Relaxed crystal structures

Cs6MgGe8 (Pa-3), relaxed in r2SCAN:
{"group": "Pa-3", "cell": {"a": 13.693}, "sites": [["Mg", "4a", 0, 0, 0], ["Cs", "24d", 0.9492, 0.2459, 0.3263], ["Ge", "8c", 0.1816, 0.1816, 0.1816], ["Ge", "24d", 0.1858, 0.0747, 0.033]]}

Cs6CaGe8 (Pa-3), relaxed in r2SCAN:
{"group": "Pa-3", "cell": {"a": 13.891}, "sites": [["Ca", "4a", 0, 0, 0], ["Cs", "24d", 0.952, 0.2433, 0.3287], ["Ge", "8c", 0.1902, 0.1902, 0.1902], ["Ge", "24d", 0.1932, 0.0823, 0.0445]]}

Cs13LiMgGe16 (P21/c), relaxed in r2SCAN:
{"group": "P2_1/c", "cell": {"a": 13.648, "b": 13.628, "c": 13.646, "beta": 90.3}, "sites": [["Li", "2a", 0, 0, 0], ["Mg", "2d", 0.5, 0, 0.5], ["Cs", "2c", 0, 0, 0.5], ["Cs", "4e", 0.9485, 0.2743, 0.3153], ["Cs", "4e", 0.3187, 0.953, 0.2513], ["Cs", "4e", 0.2651, 0.3053, 0.9532], ["Cs", "4e", 0.4537, 0.2538, 0.6815], ["Cs", "4e", 0.8115, 0.5523, 0.7279], ["Cs", "4e", 0.7576, 0.1779, 0.0506], ["Ge", "4e", 0.1834, 0.1904, 0.1908], ["Ge", "4e", 0.1794, 0.0685, 0.0512], ["Ge", "4e", 0.039, 0.1947, 0.0724], ["Ge", "4e", 0.0595, 0.0523, 0.1973], ["Ge", "4e", 0.6887, 0.3218, 0.8199], ["Ge", "4e", 0.6953, 0.4363, 0.9643], ["Ge", "4e", 0.547, 0.3143, 0.9349], ["Ge", "4e", 0.5739, 0.4655, 0.8157]]}

Cs13NaMgGe16 (P21/c), relaxed in r2SCAN:
{"group": "P2_1/c", "cell": {"a": 13.713, "b": 13.706, "c": 13.703, "beta": 89.22}, "sites": [["Na", "2a", 0, 0, 0], ["Mg", "2d", 0.5, 0, 0.5], ["Cs", "2c", 0, 0, 0.5], ["Cs", "4e", 0.9492, 0.2737, 0.3209], ["Cs", "4e", 0.3208, 0.9538, 0.2549], ["Cs", "4e", 0.2675, 0.3079, 0.9577], ["Cs", "4e", 0.4542, 0.2518, 0.6848], ["Cs", "4e", 0.8137, 0.5488, 0.7277], ["Cs", "4e", 0.7535, 0.1763, 0.0492], ["Ge", "4e", 0.1877, 0.1949, 0.1996], ["Ge", "4e", 0.1891, 0.075, 0.06], ["Ge", "4e", 0.0462, 0.1992, 0.082], ["Ge", "4e", 0.0667, 0.0559, 0.2061], ["Ge", "4e", 0.6883, 0.3194, 0.8196], ["Ge", "4e", 0.695, 0.4342, 0.9628], ["Ge", "4e", 0.5466, 0.3141, 0.9363], ["Ge", "4e", 0.5753, 0.4634, 0.8161]]}

Rb13NaMgGe16 (P21/c), relaxed in HSEsol:
{"group": "P2_1/c", "cell": {"a": 13.115, "b": 13.088, "c": 13.093, "beta": 89.35}, "sites": [["Na", "2a", 0, 0, 0], ["Mg", "2d", 0.5, 0, 0.5], ["Rb", "2c", 0, 0, 0.5], ["Rb", "4e", 0.952, 0.2747, 0.3212], ["Rb", "4e", 0.3215, 0.9557, 0.2572], ["Rb", "4e", 0.2677, 0.3101, 0.9602], ["Rb", "4e", 0.4557, 0.2508, 0.683], ["Rb", "4e", 0.8155, 0.5458, 0.7286], ["Rb", "4e", 0.7546, 0.1751, 0.0473], ["Ge", "4e", 0.1942, 0.2005, 0.2056], ["Ge", "4e", 0.196, 0.0761, 0.0601], ["Ge", "4e", 0.0472, 0.2054, 0.0826], ["Ge", "4e", 0.0679, 0.056, 0.2117], ["Ge", "4e", 0.6941, 0.3118, 0.8132], ["Ge", "4e", 0.7011, 0.4317, 0.962], ["Ge", "4e", 0.5466, 0.3065, 0.934], ["Ge", "4e", 0.5771, 0.4622, 0.8089]]}

Cs11NaMg2Ge16 (P21), relaxed in r2SCAN:
{"group": "P2_1", "cell": {"a": 13.47, "b": 13.87, "c": 13.402, "beta": 89.85}, "sites": [["Na", "2a", 0.966, 0.2211, 0.0637], ["Cs", "2a", 0.3286, 0.9509, 0.988], ["Cs", "2a", 0.2338, 0.3316, 0.6958], ["Cs", "2a", 0.4489, 0.2507, 0.4255], ["Cs", "2a", 0.8243, 0.547, 0.5112], ["Cs", "2a", 0.7386, 0.1718, 0.8056], ["Cs", "2a", 0.0526, 0.7383, 0.4317], ["Cs", "2a", 0.6786, 0.0486, 0.5096], ["Cs", "2a", 0.745, 0.6716, 0.8049], ["Cs", "2a", 0.5529, 0.7582, 0.0669], ["Cs", "2a", 0.1649, 0.4489, 0.9901], ["Cs", "2a", 0.2442, 0.8335, 0.7001], ["Mg", "2a", -0.003, -0.0013, 0.7634], ["Mg", "2a", 0.4911, 0.5032, 0.7513], ["Ge", "2a", 0.177, 0.1921, 0.9371], ["Ge", "2a", 0.1777, 0.0864, 0.7871], ["Ge", "2a", 0.0194, 0.1888, 0.8355], ["Ge", "2a", 0.0761, 0.0401, 0.949], ["Ge", "2a", 0.8232, 0.8087, 0.58], ["Ge", "2a", 0.8101, 0.9242, 0.7226], ["Ge", "2a", 0.965, 0.8082, 0.7021], ["Ge", "2a", 0.9365, 0.9515, 0.5734], ["Ge", "2a", 0.6787, 0.3184, 0.5734], ["Ge", "2a", 0.6785, 0.425, 0.7243], ["Ge", "2a", 0.5242, 0.3166, 0.6784], ["Ge", "2a", 0.5704, 0.465, 0.5639], ["Ge", "2a", 0.297, 0.6858, 0.9255], ["Ge", "2a", 0.3039, 0.5772, 0.7768], ["Ge", "2a", 0.4525, 0.6925, 0.8206], ["Ge", "2a", 0.414, 0.5453, 0.9389]]}

Cs30CdGe32 (P2), relaxed in HSEsol:
{"group": "P2", "cell": {"a": 13.308, "b": 13.594, "c": 13.76, "beta": 89.63}, "sites": [["Cd", "1c", 0.5, 0.5289, 0], ["Cs", "2e", 0.3227, 0.3339, 0.3356], ["Cs", "2e", 0.435, 0.6644, 0.7175], ["Cs", "2e", 0.8279, 0.8348, 0.8294], ["Cs", "2e", 0.8306, 0.1611, 0.1707], ["Cs", "2e", 0.3373, 0.1382, 0.0645], ["Cs", "2e", 0.3483, 0.8558, 0.9409], ["Cs", "2e", 0.1358, 0.0703, 0.3383], ["Cs", "2e", 0.1477, 0.9339, 0.6633], ["Cs", "2e", 0.0592, 0.3388, 0.1438], ["Cs", "2e", 0.0718, 0.6658, 0.856], ["Cs", "2e", 0.6461, 0.8319, 0.5547], ["Cs", "2e", 0.638, 0.163, 0.4382], ["Cs", "2e", 0.8359, 0.5776, 0.6425], ["Cs", "2e", 0.8231, 0.4546, 0.37], ["Cs", "2e", 0.571, 0.3402, 0.1756], ["Ge", "2e", 0.0662, 0.0663, 0.0667], ["Ge", "2e", 0.0697, 0.9336, 0.9358], ["Ge", "2e", 0.5844, 0.5559, 0.5434], ["Ge", "2e", 0.5505, 0.4244, 0.4214], ["Ge", "2e", 0.0595, 0.3282, 0.4268], ["Ge", "2e", 0.0641, 0.6949, 0.5697], ["Ge", "2e", 0.3256, 0.432, 0.0708], ["Ge", "2e", 0.3159, 0.5793, 0.9409], ["Ge", "2e", 0.4225, 0.0659, 0.3136], ["Ge", "2e", 0.433, 0.9413, 0.6814], ["Ge", "2e", 0.8083, 0.561, 0.9233], ["Ge", "2e", 0.7999, 0.4338, 0.0657], ["Ge", "2e", 0.5669, 0.928, 0.8101], ["Ge", "2e", 0.5617, 0.069, 0.1859], ["Ge", "2e", 0.9276, 0.8252, 0.5615], ["Ge", "2e", 0.9242, 0.1972, 0.4423]]}

Cs11KMg2Ge16 (P21), relaxed in r2SCAN:
{"group": "P2_1", "cell": {"a": 13.595, "b": 13.71, "c": 13.571, "beta": 89.82}, "sites": [["K", "2a", 0.9525, 0.25, 0.0715], ["Cs", "2a", 0.3305, 0.9534, 0.9906], ["Cs", "2a", 0.2375, 0.3304, 0.6992], ["Cs", "2a", 0.448, 0.2527, 0.4251], ["Cs", "2a", 0.8253, 0.5485, 0.5078], ["Cs", "2a", 0.7393, 0.1715, 0.8037], ["Cs", "2a", 0.0523, 0.7467, 0.425], ["Cs", "2a", 0.6767, 0.0495, 0.5056], ["Cs", "2a", 0.7524, 0.6719, 0.8023], ["Cs", "2a", 0.5536, 0.7547, 0.0706], ["Cs", "2a", 0.1698, 0.4521, 0.9933], ["Cs", "2a", 0.2516, 0.8323, 0.6974], ["Mg", "2a", 0.9988, 0.9984, 0.7557], ["Mg", "2a", 0.4951, 0.5032, 0.7511], ["Ge", "2a", 0.177, 0.1857, 0.9358], ["Ge", "2a", 0.1811, 0.0818, 0.7844], ["Ge", "2a", 0.0235, 0.185, 0.8329], ["Ge", "2a", 0.0763, 0.0325, 0.9417], ["Ge", "2a", 0.8214, 0.8132, 0.5724], ["Ge", "2a", 0.8129, 0.924, 0.7186], ["Ge", "2a", 0.9675, 0.8103, 0.6851], ["Ge", "2a", 0.9305, 0.9602, 0.5673], ["Ge", "2a", 0.6786, 0.3175, 0.5723], ["Ge", "2a", 0.6807, 0.425, 0.7216], ["Ge", "2a", 0.5266, 0.3157, 0.6773], ["Ge", "2a", 0.5723, 0.4666, 0.5648], ["Ge", "2a", 0.3079, 0.688, 0.9279], ["Ge", "2a", 0.3092, 0.5783, 0.7804], ["Ge", "2a", 0.4604, 0.6919, 0.8226], ["Ge", "2a", 0.419, 0.5422, 0.9379]]}

Cs7LiGe8 (Pa-3), relaxed in r2SCAN:
{"group": "Pa-3", "cell": {"a": 13.574}, "sites": [["Li", "4a", 0, 0, 0], ["Cs", "4b", 0.5, 0.5, 0.5], ["Cs", "24d", 0.9526, 0.2721, 0.3095], ["Ge", "8c", 0.1892, 0.1892, 0.1892], ["Ge", "24d", 0.1921, 0.0645, 0.0504]]}
